Relaxed surfaces of MnTiO3 (R-3)

Miller indices refer to the conventional cell with roughly a = 5.1 Å, c = 14.3 Å. A slab's termination, or an adsorbate's site, needn't be the most stable one. Unless it was free, the lattice is the bulk crystal's, which may come from another functional.

A (0001) slab with H added as an adsorbate (HMn4O12Ti4, net moment 1 μB), relaxed in RPBE with the first 11 atoms held:
21
Lattice="5.1881 0 0 -2.5941 4.4931 0 0 0 23.6773" pbc="T T F"
Mn 0 0 6.657
O 3.279 0.031 7.052
O 0.982 1.638 7.052
O 3.522 2.824 7.052
Ti 0 2.995 7.899
Ti 2.594 1.498 8.389
O -0.904 1.652 9.284
O 1.615 2.884 9.284
O -0.711 4.45 9.284
Mn 0 0 10.245
Mn 0 2.995 10.933
O 0.854 1.327 11.918
O 3.353 2.946 11.913
O 3.587 0.031 11.997
Ti 2.439 1.458 12.868
Ti 2.569 4.248 13.187
O 1.627 0.076 14.145
O 1.901 2.813 14.27
O 4.156 1.216 14.404
Mn -0.004 2.945 14.518
H 3.63 0.955 15.177

A (0001) slab with H added as an adsorbate (HMn4O12Ti4, net moment 1 μB), relaxed in RPBE with the first 11 atoms held:
21
Lattice="5.1881 0 0 -2.5941 4.4931 0 0 0 23.6773" pbc="T T F"
Mn 0 0 6.657
O 3.279 0.031 7.052
O 0.982 1.638 7.052
O 3.522 2.824 7.052
Ti 0 2.995 7.899
Ti 2.594 1.498 8.389
O -0.904 1.652 9.284
O 1.615 2.884 9.284
O -0.711 4.45 9.284
Mn 0 0 10.245
Mn 0 2.995 10.933
O 3.303 3.033 11.838
O 3.606 0.127 11.922
O 0.917 1.373 11.918
Ti 2.585 1.529 12.808
Ti -0.032 0.057 13.242
O 1.668 0.205 14.133
O 4.219 1.3 14.225
O 2.249 2.965 14.187
Mn -1.061 3.013 14.955
H -0.058 3.046 16.193
